Relaxed structures from a DFT study of anatase TiO2; (101) film at +0.5% biaxial strain

They can include metastable forms, forms that only their symmetry keeps from distorting, and reference structures, such as a clean host or a free molecule. Many lattices were held, and may come from another functional. Learned potentials proposed many of the starting structures, and made any amorphous part.

A crystal, started in the anatase structure (TiO2), relaxed in PBEsol while clamped as a (101) film:
{"group": "C2/m", "cell": {"a": 10.271, "b": 3.789, "c": 3.758, "beta": 111.05}, "sites": [["O", "4i", 0.0821, 0.5, 0.331], ["O", "4i", 0.1679, 0, 0.9155], ["Ti", "4i", 0.1259, 0.5, 0.8738]]}

A crystal, started in the anatase structure (TiO2), relaxed in r2SCAN+rVV10 while clamped as a (101) film:
{"group": "C2/m", "cell": {"a": 10.249, "b": 3.794, "c": 3.763, "beta": 111.13}, "sites": [["O", "4i", 0.0827, 0.5, 0.3315], ["O", "4i", 0.1674, 0, 0.9152], ["Ti", "4i", 0.1258, 0.5, 0.8736]]}

A crystal, started in the anatase structure (TiO2), relaxed in LDA while clamped as a (101) film:
{"group": "C2/m", "cell": {"a": 10.174, "b": 3.761, "c": 3.731, "beta": 111.09}, "sites": [["O", "4i", 0.0826, 0.5, 0.3313], ["O", "4i", 0.1674, 0, 0.9148], ["Ti", "4i", 0.1259, 0.5, 0.8736]]}
